Relaxed structures: Fd-3m YPt2(110) on I-42d AgAlTe2(110)

4 cells of YPt2(110) on 3 of AgAlTe2(110), with [001] along [1-11]; the film is strained by +1.7% and −3.5% in the plane and +1.3% along its normal. The learned potential PET-MAD placed the film on the substrate, for up to three pairs of terminations. DFT then relaxed up to 6 Å on each side of the interface, with the rest of the substrate held and the rest of the film rigid, and the same atoms of each slab alone.

The interface (27 Ag, 27 Al, 80 Pt, 54 Te and 40 Y atoms), relaxed in r2SCAN+rVV10:
228
Lattice="7.5008 0 0 1.0634 21.5621 0 0 0 46.08" pbc="T T F"
Te 0.201 2.845 6.88
Te 5.556 10.032 6.88
Te 3.41 17.22 6.88
Te 2.62 6.29 7.527
Te 7.975 13.478 7.527
Te 5.829 20.665 7.527
Ag 7.16 0.499 8.148
Al 2.142 3.804 8.141
Ag 5.014 7.686 8.148
Al 7.497 10.992 8.141
Ag 2.868 14.873 8.148
Al 5.352 18.179 8.141
Ag 6.844 3.458 9.429
Ag 4.699 10.646 9.429
Ag 2.553 17.833 9.429
Te 3.977 2.705 9.617
Te 1.831 9.892 9.617
Te 7.186 17.08 9.617
Al 3.734 0.082 9.705
Al 1.588 7.269 9.705
Al 6.943 14.456 9.705
Te 6.652 6.293 9.852
Te 4.506 13.481 9.852
Te 2.36 20.668 9.852
Te 2.865 6.362 11.841
Te 0.719 13.549 11.841
Te 6.074 20.736 11.841
Al 0 0 11.932
Ag 2.678 3.594 11.932
Al 5.355 7.187 11.932
Ag 0.532 10.781 11.932
Al 3.209 14.375 11.932
Ag 5.887 17.968 11.932
Te 7.579 2.622 12.022
Te 5.434 9.81 12.022
Te 3.288 16.997 12.022
Te 6.507 6.216 14.081
Te 4.361 13.403 14.081
Te 2.215 20.591 14.081
Ag 3.75 0 14.172
Al 6.428 3.594 14.172
Ag 1.605 7.187 14.172
Al 4.282 10.781 14.172
Ag 6.96 14.375 14.172
Al 2.136 17.968 14.172
Te 3.938 2.768 14.263
Te 1.792 9.956 14.263
Te 7.147 17.143 14.263
Te 0.187 2.768 16.322
Te 5.542 9.956 16.322
Te 3.396 17.143 16.322
Ag 0 0 16.413
Al 2.678 3.594 16.413
Ag 5.355 7.187 16.413
Al 0.532 10.781 16.413
Ag 3.209 14.375 16.413
Al 5.887 17.968 16.413
Te 2.756 6.216 16.504
Te 8.111 13.403 16.504
Te 5.965 20.591 16.504
Te 3.829 2.622 18.563
Te 1.683 9.81 18.563
Te 7.038 16.997 18.563
Al 3.75 0 18.654
Ag 6.428 3.594 18.654
Te 6.615 6.362 18.745
Al 1.605 7.187 18.654
Ag 4.282 10.781 18.654
Te 4.469 13.549 18.745
Al 6.96 14.375 18.654
Ag 2.136 17.968 18.654
Te 2.324 20.736 18.745
Te 2.898 6.423 20.808
Te 0.728 13.466 20.795
Ag 5.797 17.991 20.821
Te 6.061 20.742 20.786
Al 7.477 0.046 20.869
Ag 2.76 3.681 20.896
Al 3.195 14.349 20.899
Te 3.222 16.971 20.934
Te 0.181 2.646 20.964
Al 5.431 7.182 20.962
Te 5.433 9.801 20.958
Ag 0.582 10.659 21.029
Al 1.818 17.933 22.912
Ag 3.649 0.158 22.996
Ag 1.56 7.471 23.002
Te 2.135 20.558 23.039
Al 6.534 3.539 23.139
Al 4.132 10.731 23.059
Te 4.307 13.346 23.063
Te 6.928 16.952 23.094
Te 4.02 2.846 23.231
Te 6.597 6.207 23.174
Ag 6.992 14.168 23.219
Te 1.679 10.14 23.574
Te 5.799 9.796 24.796
Te 3.023 16.833 24.934
Te 3.259 6.379 24.992
Te 5.688 20.119 25.081
Al 5.557 17.427 25.369
Te 7.416 2.588 25.482
Ag 5.087 14.22 25.646
Ag 1.045 20.21 25.571
Al 4.004 3.792 25.725
Te 0.709 13.559 25.742
Ag 1.035 5.167 26.024
Al 1.441 10.963 26.266
Y 5.915 7.337 26.521
Y 3.569 21.489 26.843
Pt 5.976 4.494 27.034
Pt 3.056 18.548 26.981
Pt 2.304 2.689 27.076
Pt 6.381 10.803 27.084
Pt 2.866 7.747 27.151
Pt 3.188 12.76 27.162
Pt 6.424 16.191 27.213
Pt 6.587 21.264 27.273
Y 3.595 15.879 27.868
Pt 0.887 9.312 28.154
Pt 0.978 14.654 28.158
Pt 1.383 20.109 28.34
Y 4.882 2.186 28.387
Y 3.441 5.352 28.436
Pt 0.544 6.644 28.388
Y 3.875 10.221 28.351
Y 5.766 13.28 28.434
Y 5.742 18.784 28.372
Pt 0.279 1.271 28.484
Pt 1.01 17.439 28.554
Pt 0.604 3.999 28.659
Pt 1.02 11.951 28.69
Pt 6.099 5.213 29.717
Pt 3.119 18.652 29.724
Pt 2.349 2.504 29.797
Pt 2.442 7.967 29.829
Pt 6.515 10.576 29.791
Pt 2.903 13.517 29.759
Pt 6.838 15.842 29.866
Pt 7.063 21.313 29.86
Y 6.933 7.867 30.676
Y 2.572 21.367 30.712
Y 2.148 16.006 31.004
Y 7.001 2.47 31.107
Pt 4.265 6.5 31.149
Y 1.733 10.494 31.114
Pt 4.602 11.922 31.069
Pt 4.952 17.301 31.089
Y 7.846 18.731 31.137
Pt 4.156 1.144 31.173
Pt 4.279 3.826 31.178
Y 1.448 5.224 31.169
Pt 4.492 9.247 31.195
Y 7.62 13.327 31.167
Pt 4.86 14.612 31.238
Pt 5.128 19.975 31.211
Pt 2.321 2.525 32.488
Pt 6.202 5.226 32.488
Pt 2.587 7.916 32.488
Pt 6.468 10.617 32.488
Pt 2.853 13.306 32.488
Pt 6.734 16.007 32.488
Pt 3.119 18.697 32.488
Pt 7 21.398 32.488
Pt 0.379 1.179 33.856
Y 5.138 2.499 33.856
Pt 0.509 3.873 33.851
Y 3.385 5.25 33.854
Pt 0.645 6.57 33.856
Y 5.404 7.889 33.856
Pt 0.775 9.264 33.851
Y 3.651 10.64 33.854
Pt 0.911 11.96 33.856
Y 5.67 13.28 33.856
Pt 1.041 14.654 33.851
Y 3.917 16.031 33.854
Pt 1.177 17.351 33.856
Y 5.936 18.671 33.856
Pt 1.307 20.045 33.851
Y 4.182 21.421 33.854
Pt 2.319 2.531 35.224
Pt 6.209 5.224 35.229
Pt 2.585 7.922 35.224
Pt 6.475 10.615 35.229
Pt 2.85 13.312 35.224
Pt 6.74 16.006 35.229
Pt 3.116 18.703 35.224
Pt 7.006 21.396 35.229
Y 7.01 2.566 36.445
Y 1.517 5.177 36.448
Y 7.276 7.957 36.445
Y 1.783 10.568 36.448
Y 7.542 13.347 36.445
Y 2.049 15.958 36.448
Y 7.807 18.738 36.445
Y 2.314 21.349 36.448
Pt 4.113 1.162 36.534
Pt 4.273 3.859 36.547
Pt 4.379 6.553 36.534
Pt 4.539 9.249 36.547
Pt 4.645 11.943 36.534
Pt 4.805 14.64 36.547
Pt 4.911 17.334 36.534
Pt 5.071 20.03 36.547
Pt 2.617 2.531 38.249
Pt 2.883 7.922 38.249
Pt 3.149 13.312 38.249
Pt 3.415 18.703 38.249
Pt 5.894 5.221 38.26
Pt 6.159 10.611 38.26
Pt 6.425 16.002 38.26
Pt 6.691 21.392 38.26
Pt 0.372 1.185 38.824
Pt 0.638 6.576 38.824
Pt 0.904 11.966 38.824
Pt 1.17 17.357 38.824
Pt 0.512 3.88 38.887
Pt 0.777 9.271 38.887
Pt 1.043 14.661 38.887
Pt 1.309 20.052 38.887
Y 5.286 2.51 39.221
Y 3.23 5.243 39.222
Y 5.552 7.901 39.221
Y 3.496 10.633 39.222
Y 5.818 13.291 39.221
Y 3.762 16.024 39.222
Y 6.084 18.682 39.221
Y 4.028 21.414 39.222

The strained slab of Fd-3m YPt2(110) alone (80 Pt and 40 Y atoms), relaxed in r2SCAN+rVV10:
120
Lattice="7.5008 0 0 1.0634 21.5621 0 0 0 25.6" pbc="T T F"
Pt 2.687 2.445 6.798
Pt 5.806 5.204 6.798
Pt 2.953 7.835 6.798
Pt 6.072 10.594 6.798
Pt 3.219 13.226 6.798
Pt 6.338 15.985 6.798
Pt 3.485 18.616 6.798
Pt 6.604 21.375 6.798
Y 5.247 2.462 7.856
Pt 0.495 3.825 7.897
Y 3.248 5.186 7.855
Y 5.512 7.853 7.856
Pt 0.761 9.215 7.897
Y 3.514 10.576 7.855
Y 5.778 13.243 7.856
Pt 1.027 14.606 7.897
Y 3.78 15.967 7.855
Y 6.044 18.634 7.856
Pt 1.293 19.996 7.897
Y 4.045 21.357 7.855
Pt 0.366 1.13 8.088
Pt 0.632 6.52 8.088
Pt 0.898 11.911 8.088
Pt 1.164 17.301 8.088
Pt 2.237 2.557 9.384
Pt 6.259 5.1 9.384
Pt 2.503 7.947 9.384
Pt 6.525 10.49 9.384
Pt 2.769 13.338 9.384
Pt 6.791 15.881 9.384
Pt 3.034 18.728 9.384
Pt 7.057 21.271 9.384
Pt 4.112 1.128 10.64
Pt 4.378 6.519 10.64
Pt 4.644 11.909 10.64
Pt 4.909 17.299 10.64
Y 6.991 2.498 10.726
Pt 4.251 3.823 10.728
Y 1.506 5.155 10.726
Y 7.257 7.889 10.726
Pt 4.517 9.214 10.728
Y 1.772 10.545 10.726
Y 7.523 13.279 10.726
Pt 4.783 14.604 10.728
Y 2.038 15.936 10.726
Y 7.789 18.67 10.726
Pt 5.048 19.995 10.728
Y 2.303 21.326 10.726
Pt 2.308 2.477 12.06
Pt 6.189 5.178 12.059
Pt 2.574 7.868 12.06
Pt 6.455 10.569 12.059
Pt 2.84 13.258 12.06
Pt 6.721 15.959 12.059
Pt 3.106 18.649 12.06
Pt 6.987 21.35 12.059
Pt 0.366 1.131 13.428
Y 5.125 2.451 13.427
Pt 0.496 3.825 13.423
Y 3.372 5.202 13.426
Pt 0.632 6.522 13.428
Y 5.391 7.841 13.427
Pt 0.762 9.216 13.423
Y 3.638 10.592 13.426
Pt 0.898 11.912 13.428
Y 5.657 13.232 13.427
Pt 1.028 14.606 13.423
Y 3.903 15.983 13.426
Pt 1.164 17.303 13.428
Y 5.923 18.622 13.427
Pt 1.294 19.997 13.423
Y 4.169 21.373 13.426
Pt 2.306 2.483 14.796
Pt 6.196 5.176 14.801
Pt 2.571 7.874 14.796
Pt 6.461 10.567 14.801
Pt 2.837 13.264 14.796
Pt 6.727 15.957 14.801
Pt 3.103 18.655 14.796
Pt 6.993 21.348 14.801
Y 6.997 2.518 16.017
Y 1.504 5.129 16.02
Y 7.263 7.909 16.017
Y 1.77 10.52 16.02
Y 7.529 13.299 16.017
Y 2.035 15.91 16.02
Y 7.794 18.69 16.017
Y 2.301 21.301 16.02
Pt 4.1 1.114 16.105
Pt 4.26 3.811 16.118
Pt 4.366 6.505 16.105
Pt 4.526 9.201 16.118
Pt 4.632 11.895 16.105
Pt 4.792 14.592 16.118
Pt 4.898 17.286 16.105
Pt 5.058 19.983 16.118
Pt 2.604 2.483 17.82
Pt 5.88 5.173 17.832
Pt 2.87 7.873 17.82
Pt 6.146 10.563 17.832
Pt 3.136 13.264 17.82
Pt 6.412 15.954 17.832
Pt 3.402 18.655 17.82
Pt 6.678 21.344 17.832
Pt 0.359 1.137 18.396
Pt 0.625 6.528 18.396
Pt 0.891 11.918 18.396
Pt 1.157 17.309 18.396
Pt 0.498 3.832 18.459
Pt 0.764 9.223 18.459
Pt 1.03 14.613 18.459
Pt 1.296 20.004 18.459
Y 5.273 2.462 18.793
Y 3.217 5.195 18.793
Y 5.539 7.853 18.793
Y 3.483 10.585 18.793
Y 5.805 13.243 18.793
Y 3.749 15.976 18.793
Y 6.071 18.634 18.793
Y 4.014 21.366 18.793

The interface (27 Ag, 27 Al, 80 Pt, 54 Te and 40 Y atoms), relaxed in r2SCAN+rVV10:
228
Lattice="7.5008 0 0 1.0634 21.5621 0 0 0 48" pbc="T T F"
Te 0.201 2.845 7.436
Te 5.556 10.032 7.436
Te 3.41 17.22 7.436
Te 2.62 6.29 8.083
Te 7.975 13.478 8.083
Te 5.829 20.665 8.083
Ag 7.16 0.499 8.704
Al 2.142 3.804 8.698
Ag 5.014 7.686 8.704
Al 7.497 10.992 8.698
Ag 2.868 14.873 8.704
Al 5.352 18.179 8.698
Ag 6.844 3.458 9.985
Ag 4.699 10.646 9.985
Ag 2.553 17.833 9.985
Te 3.977 2.705 10.173
Te 1.831 9.892 10.173
Te 7.186 17.08 10.173
Al 3.734 0.082 10.261
Al 1.588 7.269 10.261
Al 6.943 14.456 10.261
Te 6.652 6.293 10.409
Te 4.506 13.481 10.409
Te 2.36 20.668 10.409
Te 2.865 6.362 12.397
Te 0.719 13.549 12.397
Te 6.074 20.736 12.397
Al 0 0 12.488
Ag 2.678 3.594 12.488
Al 5.355 7.187 12.488
Ag 0.532 10.781 12.488
Al 3.209 14.375 12.488
Ag 5.887 17.968 12.488
Te 7.579 2.622 12.579
Te 5.434 9.81 12.579
Te 3.288 16.997 12.579
Te 6.507 6.216 14.638
Te 4.361 13.403 14.638
Te 2.215 20.591 14.638
Ag 3.75 0 14.728
Al 6.428 3.594 14.728
Ag 1.605 7.187 14.728
Al 4.282 10.781 14.728
Ag 6.96 14.375 14.728
Al 2.136 17.968 14.728
Te 3.938 2.768 14.819
Te 1.792 9.956 14.819
Te 7.147 17.143 14.819
Te 0.187 2.768 16.878
Te 5.542 9.956 16.878
Te 3.396 17.143 16.878
Ag 0 0 16.969
Al 2.678 3.594 16.969
Ag 5.355 7.187 16.969
Al 0.532 10.781 16.969
Ag 3.209 14.375 16.969
Al 5.887 17.968 16.969
Te 2.756 6.216 17.06
Te 8.111 13.403 17.06
Te 5.965 20.591 17.06
Te 3.829 2.622 19.119
Te 1.683 9.81 19.119
Te 7.038 16.997 19.119
Al 3.75 0 19.21
Ag 6.428 3.594 19.21
Al 1.605 7.187 19.21
Ag 4.282 10.781 19.21
Al 6.96 14.375 19.21
Ag 2.136 17.968 19.21
Te 6.615 6.362 19.301
Te 4.469 13.549 19.301
Te 2.324 20.736 19.301
Te 2.88 6.325 21.326
Te 0.771 13.498 21.346
Ag 5.801 18.095 21.331
Al 7.48 0.052 21.418
Ag 2.579 3.532 21.444
Al 5.353 7.194 21.426
Te 6.033 20.82 21.425
Te 5.521 9.809 21.497
Ag 0.628 10.726 21.521
Al 3.267 14.315 21.515
Te 3.289 16.944 21.505
Te 7.441 2.642 21.602
Te 6.582 6.101 23.451
Ag 1.628 7.448 23.488
Te 7.081 16.939 23.521
Al 1.979 17.993 23.5
Te 2.295 20.587 23.488
Al 6.105 3.487 23.733
Al 4.476 10.727 23.723
Te 4.409 13.408 23.735
Ag 7.12 14.127 23.796
Ag 3.849 0.103 23.943
Te 1.951 10.137 23.936
Te 3.575 2.851 23.974
Te 6.064 9.841 25.634
Al 5.867 17.805 25.663
Te 6.623 20.358 25.735
Ag 5.55 7.15 25.752
Te 3.003 17.389 25.837
Ag 1.71 0.108 26.023
Te 7.293 2.694 25.962
Te 2.288 6.378 25.994
Ag 3.28 14.411 26.118
Te 7.8 13.31 26.404
Al 2.654 3.629 26.47
Al 2.33 10.862 26.479
Pt 4.13 0.212 27.409
Pt 4.419 5.47 27.49
Pt 4.594 10.987 27.455
Pt 5.163 16.48 27.502
Y 8.049 16.128 27.59
Y 7.309 5.331 27.652
Y 6.908 0.292 28.239
Pt 2.079 1.829 28.194
Pt 2.406 12.617 28.203
Pt 2.018 7.178 28.548
Y 4.983 8.254 28.564
Y 7.217 11.015 28.609
Y 5.442 13.829 28.568
Pt 2.635 17.994 28.607
Y 4.932 2.988 28.66
Y 5.724 19.114 28.671
Pt 2.323 9.847 28.754
Pt 2.937 15.203 28.785
Pt 2.967 20.66 28.753
Pt 2.219 4.393 28.877
Pt 7.614 2.936 29.807
Pt 0.735 13.992 29.875
Pt 8.372 19.391 29.883
Pt 3.643 0.695 30.018
Pt 7.826 8.524 29.969
Pt 4.111 11.56 30.008
Pt 3.921 6.03 30.083
Pt 4.493 16.869 30.105
Y 0.968 5.876 31.098
Pt 5.887 9.899 31.137
Y 1.527 16.692 31.062
Pt 5.778 4.523 31.184
Pt 6.32 12.568 31.245
Pt 6.49 20.71 31.227
Y 0.866 0.505 31.276
Pt 6.263 15.291 31.255
Pt 5.71 1.817 31.42
Y 2.92 3.212 31.411
Pt 5.924 7.242 31.449
Y 3.123 8.511 31.38
Y 1.498 11.369 31.366
Y 3.492 14.057 31.365
Y 3.689 19.327 31.387
Pt 6.504 18.025 31.469
Pt 7.626 3.319 32.644
Pt 3.726 0.54 32.684
Pt 4.013 5.874 32.706
Pt 7.798 8.762 32.714
Pt 4.319 11.386 32.684
Pt 8.111 14.06 32.679
Pt 4.556 16.697 32.724
Pt 8.389 19.52 32.688
Y 6.551 0.551 34.049
Pt 1.922 1.925 34.044
Y 4.798 3.302 34.047
Pt 2.058 4.622 34.049
Y 6.817 5.942 34.049
Pt 2.188 7.316 34.044
Y 5.063 8.693 34.047
Pt 2.324 10.013 34.049
Y 7.082 11.332 34.049
Pt 2.454 12.707 34.044
Y 5.329 14.083 34.047
Pt 2.59 15.403 34.049
Y 7.348 16.723 34.049
Pt 2.72 18.097 34.044
Y 5.595 19.474 34.047
Pt 2.856 20.794 34.049
Pt 3.781 0.559 35.333
Pt 4.047 5.949 35.333
Pt 4.312 11.34 35.333
Pt 4.578 16.73 35.333
Pt 7.654 3.282 35.467
Pt 7.92 8.672 35.467
Pt 8.185 14.063 35.467
Pt 8.451 19.453 35.467
Y 0.874 0.66 36.725
Pt 5.574 2.079 36.714
Y 2.904 3.28 36.704
Y 1.14 6.051 36.725
Pt 5.84 7.47 36.714
Y 3.17 8.67 36.704
Y 1.406 11.441 36.725
Pt 6.106 12.861 36.714
Y 3.436 14.061 36.704
Y 1.672 16.832 36.725
Pt 6.372 18.251 36.714
Y 3.702 19.451 36.704
Pt 5.94 4.774 36.761
Pt 6.206 10.164 36.761
Pt 6.471 15.555 36.761
Pt 6.737 20.945 36.761
Pt 3.676 0.578 37.987
Pt 3.942 5.969 37.987
Pt 4.208 11.359 37.987
Pt 4.474 16.75 37.987
Pt 7.228 3.238 38.503
Pt 7.494 8.628 38.503
Pt 7.76 14.019 38.503
Pt 8.026 19.409 38.503
Pt 1.959 4.589 39.15
Pt 2.225 9.979 39.15
Pt 2.491 15.37 39.15
Pt 2.757 20.76 39.15
Pt 1.829 1.922 39.271
Pt 2.095 7.312 39.271
Pt 2.361 12.703 39.271
Pt 2.627 18.093 39.271
Y 6.591 0.552 39.547
Y 6.857 5.942 39.547
Y 7.123 11.333 39.547
Y 7.389 16.723 39.547
Y 4.551 3.311 39.653
Y 4.817 8.702 39.653
Y 5.083 14.092 39.653
Y 5.349 19.483 39.653
Pt 4.046 0.63 40.578
Pt 4.312 6.021 40.578
Pt 4.578 11.411 40.578
Pt 4.844 16.802 40.578

The strained slab of Fd-3m YPt2(110) alone (80 Pt and 40 Y atoms), relaxed in r2SCAN+rVV10:
120
Lattice="7.5008 0 0 1.0634 21.5621 0 0 0 26.88" pbc="T T F"
Pt 4.008 0.544 6.898
Pt 4.274 5.936 6.897
Pt 4.54 11.326 6.897
Pt 4.806 16.716 6.897
Y 4.542 3.229 7.885
Y 4.809 8.62 7.885
Y 5.075 14.01 7.886
Y 5.341 19.4 7.886
Y 6.555 0.478 7.971
Y 6.82 5.869 7.971
Y 7.087 11.259 7.97
Y 7.353 16.649 7.97
Pt 1.821 1.875 8.21
Pt 2.087 7.266 8.211
Pt 2.353 12.656 8.21
Pt 2.619 18.047 8.209
Pt 1.936 4.543 8.354
Pt 2.202 9.933 8.354
Pt 2.468 15.324 8.354
Pt 2.734 20.714 8.354
Pt 7.201 3.163 8.935
Pt 7.468 8.554 8.935
Pt 7.734 13.944 8.936
Pt 8 19.334 8.936
Pt 3.682 0.543 9.476
Pt 3.948 5.933 9.476
Pt 4.214 11.324 9.476
Pt 4.48 16.715 9.476
Pt 5.959 4.724 10.705
Pt 6.224 10.114 10.705
Pt 6.49 15.505 10.705
Pt 6.755 20.895 10.705
Y 0.883 0.627 10.792
Pt 5.583 2.033 10.78
Y 2.907 3.252 10.815
Y 1.149 6.017 10.792
Pt 5.848 7.424 10.78
Y 3.173 8.643 10.815
Y 1.415 11.408 10.792
Pt 6.114 12.815 10.781
Y 3.439 14.033 10.815
Y 1.681 16.798 10.792
Pt 6.38 18.205 10.781
Y 3.704 19.424 10.815
Pt 3.775 0.499 12.117
Pt 7.659 3.246 12.055
Pt 4.041 5.889 12.116
Pt 7.925 8.636 12.054
Pt 4.306 11.28 12.116
Pt 8.191 14.027 12.054
Pt 4.572 16.67 12.116
Pt 8.457 19.418 12.054
Y 6.572 0.501 13.478
Pt 1.943 1.875 13.473
Y 4.819 3.252 13.477
Pt 2.079 4.571 13.478
Y 6.838 5.891 13.478
Pt 2.209 7.265 13.473
Y 5.085 8.642 13.477
Pt 2.345 9.962 13.478
Y 7.104 11.282 13.478
Pt 2.475 12.656 13.473
Y 5.351 14.033 13.477
Pt 2.611 15.352 13.478
Y 7.37 16.672 13.478
Pt 2.741 18.046 13.473
Y 5.617 19.423 13.477
Pt 2.877 20.743 13.478
Pt 3.802 0.508 14.762
Pt 4.068 5.899 14.762
Pt 4.334 11.289 14.762
Pt 4.6 16.68 14.762
Pt 0.174 3.231 14.896
Pt 0.44 8.622 14.896
Pt 0.706 14.012 14.896
Pt 0.972 19.403 14.896
Pt 5.596 2.029 16.143
Y 2.925 3.229 16.133
Pt 5.861 7.419 16.143
Y 3.191 8.619 16.133
Pt 6.127 12.81 16.143
Y 3.457 14.01 16.133
Pt 6.393 18.2 16.143
Y 3.723 19.4 16.133
Y 0.895 0.61 16.154
Pt 5.961 4.723 16.191
Y 1.161 6 16.154
Pt 6.227 10.114 16.191
Y 1.427 11.39 16.154
Pt 6.493 15.504 16.191
Y 1.693 16.781 16.154
Pt 6.759 20.895 16.191
Pt 3.698 0.528 17.416
Pt 3.964 5.918 17.416
Pt 4.229 11.309 17.416
Pt 4.495 16.699 17.416
Pt 7.249 3.187 17.932
Pt 7.515 8.578 17.932
Pt 7.781 13.968 17.932
Pt 8.047 19.358 17.932
Pt 1.981 4.538 18.579
Pt 2.247 9.928 18.579
Pt 2.512 15.319 18.579
Pt 2.778 20.71 18.579
Pt 1.851 1.871 18.7
Pt 2.117 7.261 18.7
Pt 2.383 12.652 18.7
Pt 2.648 18.043 18.7
Y 6.613 0.501 18.976
Y 6.878 5.891 18.976
Y 7.144 11.282 18.976
Y 7.41 16.672 18.976
Y 4.572 3.261 19.082
Y 4.838 8.651 19.082
Y 5.104 14.042 19.082
Y 5.37 19.432 19.082
Pt 4.068 0.579 20.007
Pt 4.333 5.97 20.007
Pt 4.599 11.361 20.007
Pt 4.865 16.751 20.007
